Relaxed structures from a DFT study of these cases:
- N on O's site with added F near the interface of amorphous SiO2 on amorphous InGaZnO4 (model 2)
- N on O's site near the interface of amorphous SiO2 on amorphous InGaZnO4 (model 2)

They can include metastable forms and reference structures, such as a clean host or a free molecule. Learned potentials proposed many of the starting structures, and made any amorphous part.

A periodic cell (FGa20In20NO149Si35Zn20), relaxed in r2SCAN:
246
Lattice="11 0 0 0 11 0 0 0 26.7144" pbc="T T T"
O 3.443 9.235 0.021
In 8.368 5.983 0.101
In 10.954 9.161 0.066
Zn 9.015 1.289 0.243
O 6.974 1.614 0.18
Zn 10.71 3.656 0.556
O 7.198 4.118 0.552
O 6.586 7.06 0.696
Zn 5.859 0.326 0.95
O 6.745 9.636 0.881
O 9.697 10.67 1.032
Ga 2.5 10.639 1.09
Zn 2.655 7.703 1.182
O 9.656 7.94 1.252
O 3.901 6.356 1.645
Zn 2.384 2.603 1.705
O 4.193 0.169 1.761
O 9.56 2.545 1.797
O 1.442 9.265 1.799
O 1.057 4.146 1.926
O 9.047 5.465 2.056
O 1.591 0.943 2.19
Zn 10.653 6.72 2.328
In 8.407 9.356 2.267
Zn 10.525 0.794 2.484
In 7.854 3.533 2.541
In 5.653 6.751 2.576
O 3.579 3.423 2.893
O 1.437 6.918 2.931
In 2.79 5.314 3.115
O 6.617 2.088 3.405
O 7.4 7.738 3.413
Ga 4.535 10.343 3.411
In 0.036 3.622 3.632
O 6.722 5.138 3.602
Ga 1.668 8.672 3.631
O 8.882 10.897 3.611
O 3.57 8.807 3.659
O 6.328 10.268 3.748
Ga 8.428 6.092 3.802
Zn 4.786 2.437 3.969
Zn 1.844 0.896 4.332
O 0.055 1.697 4.269
O 9.152 4.163 4.281
O 9.987 6.919 4.324
O 4.397 6.274 4.396
O 3.816 0.68 4.479
Ga 7.312 0.739 4.501
O 0.878 10.063 4.614
O 1.523 4.645 4.96
Zn 6.859 8.735 5.089
Zn 10.029 0.127 5.208
Ga 5.733 5.176 5.309
Ga 3.729 7.685 5.512
O 1.825 7.856 5.49
O 4.58 3.661 5.582
O 8.588 1.391 5.812
In 0.251 6.384 5.866
O 6.726 6.659 6.029
O 5.047 8.975 5.983
Ga 2.746 3.685 6.109
O 6.145 0.958 6.168
O 2.211 1.895 6.218
In 9.059 3.344 6.226
O 8.213 9.626 6.181
O 7.081 4.172 6.429
In 4.308 10.995 6.444
Ga 1.035 9.489 6.465
O 9.533 5.35 6.875
O 10.962 10.989 6.947
Zn 5.997 2.71 7.063
O 4.094 6.624 7.06
O 2.653 9.917 7.212
Zn 7.812 0.308 7.383
Ga 0.806 1.537 7.419
Ga 7.765 5.764 7.376
O 10.748 8.326 7.421
Zn 5.725 7.695 7.49
O 10.645 2.965 7.57
Ga 8.908 8.75 7.628
O 1.219 6.115 7.684
O 2.823 4.084 7.882
O 7.88 7.393 8.33
Zn 0.107 4.635 8.363
Ga 3.003 5.964 8.402
O 4.444 0.541 8.494
O 7.556 1.777 8.694
Zn 3.405 2.373 8.806
O 5.271 3.169 8.778
O 8.293 9.94 8.934
O 1.687 1.495 9.046
Ga 0.525 7.465 9.022
O 7.29 4.99 9.136
O 5.39 8.659 9.061
In 3.556 9.569 9.081
O 2.367 7.742 9.341
O 10.388 6.067 9.489
In 5.808 1.332 9.929
O 4.255 5.721 9.916
O 10.064 1.115 9.973
Ga 5.667 4.482 10.034
F 1.72 4.966 10.036
Ga 8.691 2.29 10.052
Ga 8.774 5.545 10.088
Zn 9.679 10.255 10.261
In 6.977 8.598 10.363
O 10.922 8.703 10.463
Ga 0.753 1.491 10.586
O 9.326 3.874 10.761
N 4.155 2.642 10.915
O 3.08 10.442 10.883
Ga 2.733 3.919 11.151
O 5.883 10.632 11.238
O 8.281 6.842 11.256
O 7.493 1.828 11.463
Ga 4.038 6.803 11.464
In 1.551 9.338 11.633
O 1.168 2.999 11.679
O 8.522 9.459 11.72
O 5.707 7.517 11.785
O 6.143 4.526 11.898
O 0.663 0.364 12.006
Zn 10.659 4.325 12.182
O 3.946 2.166 12.342
O 2.776 7.787 12.302
In 9.895 7.793 12.332
O 3.254 5.173 12.442
In 4.179 0.015 12.546
O 0.097 6.12 12.546
In 7.467 0.002 12.616
Zn 7.4 3.204 12.787
In 7.039 6.248 12.876
Zn 1.744 6.494 13.449
In 1.123 1.756 13.548
O 0.504 8.9 13.452
In 4.553 4.054 13.601
O 8.445 4.567 13.668
O 2.473 10.764 13.836
O 8.546 7.339 13.934
O 5.767 0.125 13.983
O 8.808 0.666 13.987
O 10.627 3.239 13.962
O 6.043 2.739 14.244
O 5.509 5.963 14.329
O 2.584 2.961 14.476
Si 1.272 9.881 14.51
Si 9.459 3.982 14.825
O 0.193 0.074 14.93
Si 5.741 1.352 15.069
Si 9.553 10.928 15.188
O 2.015 6.469 15.309
Si 8.29 8.002 15.386
O 9.091 9.397 15.357
Si 5.413 7.066 15.547
O 4.12 8.015 15.506
O 6.671 8.094 15.494
O 4.27 1.401 15.749
O 8.562 2.995 15.733
O 1.739 9.1 15.817
Si 3.252 2.648 15.905
O 10.053 5.055 15.904
Si 2.602 7.729 16.066
O 4.18 3.982 16.157
O 6.788 1.148 16.268
O 9.309 0.643 16.613
Si 8.197 1.794 16.73
O 8.783 7.17 16.663
O 5.432 6.19 16.918
O 2.173 2.359 17.029
Si 9.518 5.849 17.22
Si 4.895 4.758 17.412
O 2.705 7.624 17.677
O 6.107 3.871 17.976
O 8.48 4.966 18.085
O 8.15 2.336 18.244
O 0.424 0.953 18.311
O 10.655 6.327 18.262
Si 1.685 1.966 18.503
O 3.783 4.891 18.563
Si 7.569 3.782 18.675
O 1.225 3.322 19.241
Si 2.676 8.026 19.226
O 2.857 1.2 19.337
O 9.829 9.873 19.327
O 3.125 9.554 19.508
Si 10.765 0.188 19.573
Si 10.955 6.716 19.811
O 1.206 7.73 19.823
O 3.687 7.077 20.045
Si 3.881 5.484 20.074
O 7.487 3.857 20.282
Si 2.626 10.884 20.281
O 9.878 1.259 20.414
O 1.034 10.758 20.501
O 0.239 5.331 20.625
O 5.345 5.269 20.648
O 9.769 7.552 20.553
Si 1.286 4.09 20.663
Si 9.313 9.097 20.693
O 2.759 4.706 20.935
O 7.719 9.145 21.029
Si 6.516 4.495 21.41
O 3.317 0.099 21.716
O 1.016 2.955 21.787
O 7.755 0.648 21.935
Si 9.376 0.713 21.855
O 9.865 10.116 21.893
O 5.6 10.022 22.241
Si 7.195 10.13 22.233
O 5.824 3.312 22.268
O 7.284 5.567 22.309
Si 4.358 10.807 22.909
O 10.017 1.667 22.984
Si 0.459 2.393 23.186
O 9.586 5.099 23.398
O 8.783 7.52 23.386
Si 8.23 5.992 23.543
O 4.936 1.173 23.553
Si 5.299 2.737 23.66
O 7.772 9.843 23.726
O 1.368 1.334 24.031
O 3.693 9.941 24.101
O 3.922 3.46 24.188
O 0.477 3.622 24.221
O 0.909 6.146 24.256
Si 8.811 8.787 24.395
Si 10.754 5.028 24.485
O 6.457 3.002 24.773
O 3.213 7.43 24.785
O 10.238 9.315 24.858
O 7.533 5.759 24.951
Si 3.922 8.821 25.25
Si 2.026 6.493 25.374
O 5.527 8.589 25.382
Si 1.161 1.39 25.651
Si 3.425 3.636 25.715
O 8.085 8.302 25.79
O 2.7 5.065 25.9
O 10.204 5.059 26.031
O 10.737 1.968 26.162
O 2.354 2.46 26.253
O 1.446 10.934 26.279
Si 6.344 3.07 26.389
Si 6.645 8.413 26.515
O 1.275 7.284 26.569
O 4.727 3.302 26.67

A periodic cell (FGa20In20NO149Si35Zn20, charge +1, net moment 1 μB), relaxed in r2SCAN:
246
Lattice="11 0 0 0 11 0 0 0 26.7144" pbc="T T T"
In 10.952 9.157 0.045
In 8.361 5.971 0.079
Zn 9.01 1.289 0.225
O 6.967 1.614 0.178
Zn 10.716 3.656 0.539
O 7.186 4.118 0.553
O 6.59 7.055 0.693
Zn 5.845 0.317 0.921
O 6.732 9.625 0.889
O 9.694 10.67 1.02
Ga 2.496 10.638 1.075
Zn 2.665 7.707 1.158
O 9.664 7.936 1.245
O 3.902 6.363 1.645
Zn 2.397 2.602 1.685
O 4.191 0.159 1.758
O 9.566 2.546 1.791
O 1.447 9.258 1.79
O 1.062 4.147 1.916
O 9.044 5.463 2.045
O 1.592 0.945 2.182
In 8.414 9.347 2.248
Zn 10.664 6.712 2.309
Zn 10.528 0.793 2.459
In 7.856 3.531 2.531
In 5.662 6.739 2.572
O 3.582 3.415 2.892
O 1.435 6.908 2.944
In 2.794 5.306 3.101
O 6.618 2.097 3.411
O 7.4 7.738 3.423
Ga 4.525 10.348 3.412
In 0.037 3.611 3.612
O 6.735 5.139 3.629
Ga 1.663 8.67 3.615
O 8.871 10.878 3.605
O 3.565 8.806 3.668
Ga 8.441 6.094 3.781
O 6.311 10.277 3.787
Zn 4.79 2.445 3.985
Zn 1.846 0.899 4.312
O 0.052 1.69 4.262
O 9.156 4.151 4.278
O 9.995 6.901 4.334
O 4.411 6.267 4.391
O 3.813 0.688 4.483
Ga 7.309 0.747 4.49
O 0.884 10.061 4.608
O 1.532 4.623 4.969
Zn 6.847 8.746 5.085
Zn 10.046 0.112 5.172
Ga 5.72 5.15 5.32
Ga 3.722 7.685 5.476
O 1.823 7.855 5.493
O 4.581 3.647 5.596
O 8.587 1.354 5.799
In 0.292 6.349 5.844
O 5.027 8.976 5.99
Ga 2.76 3.665 6.122
O 6.702 6.658 6.088
O 6.141 0.985 6.23
O 2.19 1.887 6.225
In 9.049 3.31 6.202
O 8.205 9.559 6.223
In 4.307 0.026 6.45
O 7.066 4.139 6.465
Ga 1.045 9.482 6.454
O 9.553 5.31 6.883
O 10.937 10.962 6.938
O 4.054 6.601 7.035
O 2.652 9.945 7.213
Zn 7.812 0.257 7.345
Zn 6.067 2.696 7.284
Ga 7.781 5.756 7.332
Ga 0.777 1.517 7.404
O 10.805 8.308 7.438
Zn 5.655 7.666 7.46
O 10.59 2.923 7.607
Ga 8.967 8.718 7.65
O 1.228 6.036 7.685
O 2.949 4.033 7.901
Zn 0.036 4.623 8.348
Ga 3.013 5.906 8.404
O 8.134 7.275 8.431
O 4.455 0.533 8.545
O 7.568 1.754 8.659
Zn 3.381 2.336 8.878
O 8.299 9.91 8.943
O 1.62 1.464 9.041
Ga 0.572 7.444 9.022
O 5.458 8.638 9.026
In 3.582 9.498 9.028
O 5.313 3.063 9.127
O 7.249 5.034 9.085
O 2.413 7.686 9.329
O 10.495 6.037 9.592
Ga 8.75 5.738 9.935
O 4.291 5.783 9.92
In 5.898 1.155 9.96
Ga 8.664 2.365 10.023
Ga 5.716 4.61 10.041
O 10.006 1.151 10.096
F 1.818 4.938 10.07
Zn 9.715 10.261 10.219
In 7.014 8.627 10.383
O 10.97 8.73 10.439
Ga 0.718 1.56 10.589
O 9.154 3.994 10.715
O 3.182 10.33 10.857
N 3.469 2.469 10.956
O 8.273 6.904 11.254
O 6.044 10.47 11.254
O 7.479 1.835 11.45
Ga 4.017 6.874 11.425
Ga 2.478 4.008 11.476
In 1.553 9.403 11.637
O 4.439 1.895 11.702
O 0.877 3.092 11.735
O 8.631 9.494 11.746
O 5.684 7.573 11.806
O 6.035 4.582 11.926
O 0.805 0.437 12.019
Zn 10.406 4.446 12.173
O 2.762 7.825 12.3
In 9.903 7.847 12.356
In 4.293 10.72 12.529
In 7.594 0.042 12.624
O 3.236 5.262 12.575
O 0.067 6.162 12.604
Zn 7.306 3.254 12.72
In 7.048 6.321 12.865
Zn 1.703 6.595 13.492
O 0.507 8.928 13.463
In 0.91 1.834 13.583
O 8.402 4.63 13.597
In 4.587 4.321 13.805
O 2.606 10.591 13.796
O 5.823 0.169 13.922
O 8.984 0.768 13.914
O 10.571 3.354 14.045
O 8.518 7.425 13.971
O 5.938 2.78 14.177
O 2.641 2.856 14.329
O 5.576 6.112 14.384
Si 1.345 9.87 14.506
Si 9.368 4.091 14.833
O 0.297 0.119 14.924
Si 5.728 1.383 15.021
Si 9.636 0.018 15.167
O 2.112 6.48 15.32
O 9.094 9.518 15.338
Si 8.302 8.113 15.421
Si 5.436 7.191 15.625
O 4.135 8.122 15.564
O 6.687 8.216 15.592
O 8.418 3.117 15.69
O 4.284 1.399 15.753
Si 3.23 2.619 15.826
O 1.704 9.092 15.849
O 9.945 5.17 15.898
O 4.123 4.014 16.084
Si 2.621 7.761 16.107
O 6.818 1.162 16.178
O 9.373 0.807 16.541
Si 8.182 1.876 16.679
O 8.821 7.322 16.713
O 2.136 2.364 16.945
O 5.39 6.221 16.928
Si 9.459 5.941 17.247
Si 4.843 4.778 17.388
O 2.707 7.628 17.707
O 6.053 3.871 17.919
O 8.366 5.068 18.054
O 8.134 2.405 18.192
O 0.423 0.942 18.278
O 10.626 6.319 18.286
Si 1.68 1.962 18.447
O 3.734 4.897 18.534
Si 7.515 3.832 18.64
O 1.228 3.313 19.198
O 2.865 1.194 19.262
Si 2.669 8.029 19.26
O 9.848 9.864 19.314
O 3.125 9.554 19.528
Si 10.769 0.192 19.558
Si 10.946 6.708 19.833
O 1.196 7.725 19.84
Si 3.858 5.471 20.061
O 3.675 7.063 20.062
O 7.46 3.868 20.245
Si 2.635 10.91 20.261
O 9.863 1.26 20.382
O 1.044 10.795 20.489
Si 1.276 4.064 20.636
O 5.328 5.245 20.609
O 0.234 5.309 20.618
O 9.763 7.55 20.567
Si 9.315 9.1 20.685
O 2.749 4.677 20.916
O 7.719 9.152 21.009
Si 6.502 4.496 21.394
O 3.333 0.152 21.689
Si 9.366 0.72 21.831
O 1.009 2.923 21.752
O 7.747 0.653 21.912
O 9.866 10.127 21.875
O 5.593 10.026 22.214
Si 7.188 10.135 22.213
O 5.825 3.311 22.259
O 7.27 5.574 22.285
Si 4.36 10.818 22.887
O 10.006 1.673 22.96
Si 0.451 2.387 23.162
O 9.57 5.104 23.382
O 8.765 7.523 23.375
Si 8.213 5.995 23.525
O 4.948 1.17 23.552
Si 5.301 2.736 23.653
O 7.762 9.848 23.708
O 1.356 1.331 24.017
O 3.689 9.94 24.069
O 3.921 3.457 24.175
O 0.473 3.626 24.185
O 0.896 6.15 24.246
Si 8.797 8.791 24.382
Si 10.743 5.027 24.463
O 6.455 3.007 24.77
O 3.202 7.433 24.771
O 10.227 9.317 24.843
O 7.516 5.76 24.933
Si 3.915 8.825 25.226
Si 2.018 6.492 25.36
O 5.518 8.59 25.378
Si 1.15 1.39 25.635
Si 3.418 3.635 25.699
O 8.076 8.309 25.784
O 2.693 5.065 25.885
O 10.195 5.051 26.013
O 10.727 1.973 26.146
O 2.345 2.46 26.24
O 1.431 10.937 26.273
Si 6.335 3.069 26.384
Si 6.637 8.409 26.51
O 1.272 7.279 26.563
O 4.716 3.3 26.662
O 3.432 9.245 26.711

A periodic cell (FGa20In20NO149Si35Zn20), relaxed in r2SCAN:
246
Lattice="11 0 0 0 11 0 0 0 26.7144" pbc="T T T"
O 3.432 9.237 -0.001
In 8.358 5.971 0.091
In 10.954 9.155 0.054
Zn 9.003 1.282 0.224
O 6.96 1.609 0.169
Zn 10.7 3.648 0.552
O 7.18 4.117 0.552
O 6.588 7.06 0.697
O 6.737 9.632 0.887
Zn 5.856 0.329 0.968
O 9.694 10.664 1.016
Ga 2.499 10.636 1.08
Zn 2.659 7.695 1.168
O 9.659 7.929 1.243
O 3.907 6.353 1.641
Zn 2.384 2.603 1.698
O 4.19 0.149 1.769
O 9.537 2.535 1.767
O 1.442 9.257 1.783
O 1.046 4.138 1.924
O 9.04 5.457 2.046
O 1.594 0.941 2.173
Zn 10.659 6.705 2.316
In 8.411 9.342 2.257
Zn 10.52 0.799 2.454
In 7.848 3.525 2.539
In 5.658 6.742 2.582
O 3.592 3.421 2.872
O 1.442 6.909 2.917
In 2.801 5.308 3.115
O 6.606 2.082 3.397
O 7.403 7.735 3.423
Ga 4.525 10.342 3.43
In 0.05 3.623 3.648
O 6.729 5.134 3.628
Ga 1.667 8.664 3.614
O 8.863 10.879 3.601
O 3.568 8.797 3.653
Ga 8.435 6.085 3.79
O 6.316 10.273 3.782
Zn 4.779 2.443 3.994
O 0.033 1.682 4.225
Zn 1.84 0.899 4.322
O 9.15 4.146 4.275
O 9.998 6.894 4.323
O 4.41 6.273 4.388
O 3.818 0.682 4.497
Ga 7.3 0.749 4.508
O 0.89 10.057 4.596
O 1.528 4.644 4.962
Zn 6.858 8.745 5.098
Zn 10.034 0.104 5.165
Ga 5.71 5.148 5.331
Ga 3.722 7.685 5.49
O 1.824 7.847 5.477
O 4.557 3.66 5.575
O 8.595 1.366 5.797
In 0.271 6.368 5.867
O 5.037 8.973 5.979
Ga 2.748 3.668 6.129
O 6.704 6.66 6.068
O 6.158 0.994 6.221
O 2.138 1.909 6.159
In 9.041 3.321 6.215
O 8.213 9.578 6.223
Ga 1.054 9.485 6.449
In 4.33 0.027 6.471
O 7.055 4.143 6.465
O 9.543 5.321 6.869
O 10.93 10.954 6.908
O 4.064 6.587 7.029
O 2.675 9.919 7.186
Zn 6.114 2.679 7.322
Ga 7.781 5.777 7.331
Zn 7.841 0.272 7.376
Ga 0.765 1.511 7.389
O 10.813 8.302 7.424
Zn 5.664 7.659 7.464
O 10.601 2.937 7.59
O 1.221 6.037 7.684
Ga 8.983 8.744 7.659
O 2.92 4.039 7.903
Zn 0.066 4.611 8.371
Ga 3.008 5.915 8.412
O 8.122 7.307 8.407
O 4.502 0.512 8.547
O 7.609 1.763 8.687
O 1.68 1.354 8.944
Zn 3.377 2.381 8.953
Ga 0.569 7.442 9.034
O 5.469 8.636 9.021
In 3.593 9.51 9.028
O 8.355 9.938 8.958
O 5.315 3.07 9.103
O 7.23 5.071 9.068
O 2.416 7.685 9.3
O 10.47 6.03 9.574
Ga 8.733 5.719 9.948
O 4.291 5.778 9.908
In 5.889 1.195 10.012
Ga 8.773 2.302 10.044
Ga 5.711 4.604 10.029
O 10.187 1.182 10.085
F 1.795 4.983 10.085
Zn 9.776 10.32 10.249
In 7.016 8.645 10.388
O 10.977 8.714 10.442
Ga 1.016 1.507 10.622
O 9.095 3.989 10.734
O 3.176 10.253 10.872
N 3.184 2.284 10.97
O 8.266 6.907 11.25
O 6.051 10.46 11.263
Ga 2.49 3.94 11.428
Ga 4.01 6.836 11.436
O 7.551 1.79 11.456
O 4.434 1.823 11.632
O 0.81 3.115 11.726
In 1.561 9.35 11.672
O 8.655 9.502 11.739
O 5.679 7.536 11.793
O 6.053 4.551 11.909
O 0.789 0.379 12.051
Zn 10.406 4.443 12.141
O 2.716 7.734 12.298
In 9.897 7.849 12.354
O 3.241 5.201 12.548
In 4.262 10.854 12.508
In 7.586 0.01 12.644
O 0.024 6.152 12.629
Zn 7.36 3.239 12.679
In 7.043 6.307 12.86
In 0.894 1.847 13.542
Zn 1.685 6.522 13.495
O 0.493 8.905 13.491
O 8.39 4.624 13.611
In 4.607 4.245 13.73
O 2.619 10.543 13.81
O 5.833 0.131 13.948
O 8.97 0.763 13.934
O 8.5 7.43 13.971
O 10.57 3.345 14.085
O 5.966 2.742 14.161
O 2.644 2.825 14.328
O 5.561 6.064 14.37
Si 1.34 9.861 14.514
Si 9.363 4.09 14.84
O 0.293 0.108 14.933
Si 5.747 1.356 15.024
Si 9.636 0.012 15.176
O 2.053 6.454 15.337
Si 8.274 8.112 15.419
O 9.062 9.521 15.36
O 4.106 8.067 15.549
Si 5.416 7.15 15.601
O 6.657 8.191 15.581
O 8.413 3.128 15.716
O 4.3 1.382 15.755
Si 3.241 2.597 15.815
O 9.929 5.183 15.902
O 1.692 9.08 15.865
O 4.132 3.987 16.081
Si 2.591 7.735 16.1
O 6.824 1.157 16.201
O 9.383 0.807 16.554
Si 8.189 1.874 16.687
O 8.787 7.325 16.721
O 2.155 2.345 16.949
O 5.391 6.197 16.921
Si 9.442 5.95 17.246
Si 4.845 4.754 17.374
O 2.695 7.608 17.706
O 6.056 3.858 17.93
O 8.367 5.07 18.075
O 8.144 2.399 18.207
O 0.435 0.924 18.279
O 10.614 6.335 18.283
Si 1.691 1.947 18.442
O 3.74 4.878 18.53
Si 7.519 3.826 18.644
O 1.231 3.297 19.195
O 2.87 1.182 19.271
Si 2.667 8.014 19.252
O 9.852 9.853 19.319
O 3.125 9.54 19.526
Si 10.776 0.18 19.556
Si 10.944 6.703 19.829
O 1.198 7.713 19.849
Si 3.86 5.459 20.051
O 3.678 7.052 20.054
O 7.461 3.863 20.252
Si 2.638 10.896 20.261
O 9.871 1.25 20.38
O 1.047 10.78 20.494
Si 1.276 4.054 20.627
O 5.325 5.239 20.617
O 0.229 5.297 20.605
O 9.767 7.543 20.579
Si 9.319 9.092 20.69
O 2.746 4.672 20.908
O 7.723 9.146 21.013
Si 6.501 4.489 21.397
O 3.336 0.135 21.69
O 1.01 2.919 21.749
Si 9.371 0.715 21.828
O 7.751 0.648 21.907
O 9.868 10.122 21.879
O 5.599 10.02 22.219
Si 7.194 10.131 22.217
O 5.823 3.303 22.258
O 7.265 5.567 22.294
Si 4.362 10.81 22.891
O 10.006 1.671 22.956
Si 0.453 2.385 23.161
O 9.57 5.105 23.384
O 8.757 7.522 23.376
Si 8.211 5.993 23.531
O 4.948 1.166 23.551
Si 5.299 2.733 23.655
O 7.771 9.851 23.711
O 1.356 1.328 24.014
O 3.692 9.934 24.072
O 3.917 3.452 24.173
O 0.472 3.626 24.18
O 0.896 6.146 24.244
Si 8.799 8.788 24.388
Si 10.742 5.024 24.468
O 6.454 3.007 24.767
O 3.204 7.43 24.766
O 10.232 9.304 24.846
O 7.518 5.759 24.94
Si 3.916 8.82 25.232
Si 2.019 6.491 25.358
O 5.52 8.587 25.379
Si 1.15 1.386 25.636
Si 3.415 3.631 25.699
O 8.073 8.31 25.784
O 2.695 5.063 25.879
O 10.194 5.045 26.014
O 10.726 1.967 26.139
O 2.341 2.459 26.234
O 1.439 10.934 26.268
Si 6.332 3.067 26.384
Si 6.636 8.414 26.516
O 1.273 7.278 26.558
O 4.714 3.296 26.656

A periodic cell (FGa20In20NO149Si35Zn20, charge +4), relaxed in HSE06:
246
Lattice="11 0 0 0 11 0 0 0 26.7144" pbc="T T T"
O 1.379 7.058 0.03
In 10.957 9.281 0.044
Zn 8.928 1.267 0.163
O 6.941 1.49 0.158
Zn 10.606 3.584 0.475
O 7.154 4.019 0.499
O 6.614 6.977 0.599
Zn 5.863 0.144 0.91
O 6.857 9.528 0.85
Ga 2.528 10.726 1.02
O 9.709 10.73 1.029
Zn 2.831 7.866 1.107
O 9.918 8.029 1.346
Zn 2.273 2.84 1.575
Zn 0.066 6.48 1.605
O 4.192 0.161 1.747
O 9.474 2.558 1.732
O 0.865 4.371 1.817
O 1.562 9.309 1.771
O 8.982 5.548 1.945
O 3.991 6.583 1.861
O 1.593 1.084 2.035
In 8.56 9.355 2.232
Zn 10.536 0.955 2.356
In 7.886 3.667 2.515
In 5.849 6.831 2.519
O 3.325 3.581 2.958
O 1.311 6.931 3.104
O 6.591 2.242 3.289
In 2.858 5.56 3.276
O 7.466 7.851 3.417
Ga 4.47 10.395 3.418
In 0.131 3.804 3.644
Ga 1.56 8.719 3.597
O 6.272 10.345 3.624
O 8.838 10.916 3.626
O 6.76 5.285 3.654
Ga 8.635 6.256 3.688
Zn 4.741 2.565 3.758
O 3.464 8.911 3.813
Zn 1.849 0.919 4.056
O 0.16 1.854 4.163
O 9.241 4.336 4.25
Ga 7.285 0.855 4.307
O 3.753 0.815 4.396
O 0.838 10.169 4.558
O 4.255 6.339 4.726
O 9.856 7.154 4.651
Zn 6.876 8.978 4.994
Zn 10.098 0.381 5.076
O 1.505 4.775 5.063
Ga 5.754 5.235 5.302
O 4.642 3.675 5.45
O 8.604 1.593 5.637
Ga 3.698 7.937 5.559
O 1.755 8.051 5.657
O 6.176 0.957 5.923
In 0.276 6.523 5.9
Ga 2.849 3.815 6.001
O 5.032 9.216 6.001
In 9.024 3.519 6.176
O 6.507 6.703 6.237
In 4.226 0.287 6.378
O 2.355 2.082 6.398
Ga 0.978 9.678 6.444
O 8.017 9.668 6.42
O 7.004 4.186 6.516
O 10.952 0.196 6.88
Zn 5.979 2.626 6.957
O 9.383 5.445 7.045
Zn 7.829 0.493 7.104
O 2.592 10.26 7.246
Ga 0.828 1.712 7.402
O 10.646 3.121 7.501
Ga 7.602 5.834 7.453
O 3.855 7.401 7.496
Zn 5.909 8.145 7.49
O 10.645 8.56 7.638
O 3.3 4.396 7.702
O 1.155 6.272 7.836
Ga 8.802 8.882 7.853
O 4.79 1.423 8.135
Zn 10.853 4.815 8.358
Ga 2.962 6.042 8.415
O 7.7 7.495 8.489
O 7.474 1.784 8.579
Zn 3.379 2.649 8.639
In 3.457 9.123 8.701
O 5.482 9.409 9.039
O 1.669 1.812 9.088
Ga 0.322 7.608 9.148
O 7.068 4.992 9.185
O 8.14 10.019 9.223
O 10.238 6.166 9.628
In 6.032 0.542 9.676
O 2.042 8.11 9.77
O 4.333 6.211 9.917
Ga 8.527 2.328 10.021
F 1.873 5.122 9.984
O 9.99 1.238 10.106
Ga 8.585 5.6 10.137
Ga 5.524 4.753 10.197
O 4.179 3.461 10.291
Zn 9.552 10.407 10.505
O 3.153 10.551 10.492
Ga 0.687 1.667 10.582
In 6.953 8.658 10.561
O 10.727 8.818 10.638
O 9.186 3.922 10.729
N 3.839 0.623 10.78
Ga 2.728 4.056 11.22
O 7.275 1.722 11.271
O 8.068 6.884 11.331
In 1.531 9.46 11.52
Ga 4.021 6.864 11.596
O 5.838 10.339 11.551
O 1.216 3.122 11.72
O 3.525 1.22 11.755
O 6.077 4.697 11.944
O 8.442 9.533 11.937
O 0.831 0.455 11.962
Zn 10.49 4.394 12.186
O 5.587 7.696 12.178
In 9.73 7.889 12.369
O 2.973 8.118 12.413
O 3.184 5.355 12.472
O 10.96 6.204 12.551
Zn 7.004 3.161 12.702
In 7.365 0.152 12.796
In 7.021 6.181 13.064
In 4.548 9.466 13.135
Zn 1.441 6.898 13.445
O 0.582 8.812 13.424
In 1.029 1.816 13.564
O 8.308 4.465 13.627
O 2.701 10.4 13.772
O 9.05 0.595 13.867
O 6.234 1.851 13.865
O 10.555 3.255 13.901
O 8.5 7.312 14.036
In 3.663 4.961 14.427
O 5.889 10.416 14.377
O 2.671 2.936 14.455
O 5.472 6.084 14.544
Si 1.398 9.785 14.476
Si 9.33 3.903 14.792
O 0.381 0.04 14.858
Si 5.814 0.893 15.091
O 2.353 6.443 15.14
Si 9.701 10.896 15.129
O 9.257 9.364 15.336
Si 8.423 7.999 15.504
O 4.253 8.122 15.642
O 4.337 1.223 15.678
O 8.438 2.895 15.653
Si 5.538 7.131 15.822
O 6.821 8.072 15.809
O 1.716 8.924 15.793
Si 3.359 2.459 15.873
O 9.985 4.953 15.854
Si 2.731 7.722 16.127
O 4.239 3.874 16.179
O 6.828 0.958 16.338
O 9.434 0.65 16.514
Si 8.223 1.691 16.702
O 9.025 7.167 16.713
O 2.245 2.224 16.959
O 5.371 6.132 17.073
Si 9.576 5.744 17.229
Si 4.942 4.639 17.523
O 2.735 7.438 17.676
O 6.165 3.738 17.954
O 8.45 4.925 18.03
O 8.25 2.269 18.193
O 0.488 0.844 18.258
O 10.76 6.094 18.253
Si 1.753 1.839 18.461
O 3.779 4.716 18.596
Si 7.639 3.685 18.658
O 2.944 1.05 19.23
O 1.336 3.201 19.205
Si 2.721 7.885 19.249
O 9.896 9.76 19.266
O 3.184 9.411 19.432
Si 10.832 0.071 19.527
Si 0.005 6.566 19.799
O 1.249 7.588 19.795
O 3.733 6.93 20.037
Si 3.912 5.34 20.111
O 7.563 3.742 20.249
Si 2.701 10.757 20.203
O 9.951 1.149 20.356
O 1.115 10.636 20.425
O 9.816 7.432 20.477
Si 1.338 3.955 20.642
O 5.406 5.127 20.575
O 0.295 5.194 20.616
Si 9.374 8.985 20.633
O 2.8 4.575 20.972
O 7.786 9.021 20.975
Si 6.601 4.418 21.364
O 3.404 10.989 21.618
O 1.038 2.827 21.747
O 7.806 0.528 21.849
Si 9.422 0.606 21.788
O 9.926 10.014 21.824
O 7.388 5.559 22.144
O 5.67 9.895 22.181
Si 7.263 10.015 22.17
O 5.93 3.272 22.27
Si 4.437 10.706 22.813
O 10.02 1.578 22.926
Si 0.446 2.316 23.141
O 9.641 5.064 23.335
O 8.885 7.465 23.332
O 5.006 1.079 23.446
Si 8.283 5.957 23.416
Si 5.356 2.634 23.608
O 7.834 9.757 23.677
O 1.353 1.272 24.001
O 3.747 9.851 24
O 3.963 3.331 24.136
O 0.469 3.556 24.174
O 0.961 6.081 24.337
Si 8.885 8.721 24.344
Si 10.779 4.978 24.441
O 6.47 2.884 24.765
O 7.487 5.692 24.764
O 10.291 9.277 24.84
O 3.222 7.396 24.878
Si 3.982 8.799 25.191
Si 2.096 6.383 25.441
O 5.583 8.558 25.354
Si 1.126 1.364 25.6
Si 3.463 3.524 25.646
O 8.172 8.187 25.743
O 2.829 4.979 25.893
O 10.169 5.029 25.976
O 10.699 1.914 26.123
O 2.312 2.439 26.206
O 1.424 10.913 26.244
Si 6.318 2.927 26.366
Si 6.729 8.348 26.445
In 8.246 5.789 26.628
O 4.708 3.147 26.655
O 3.513 9.319 26.651
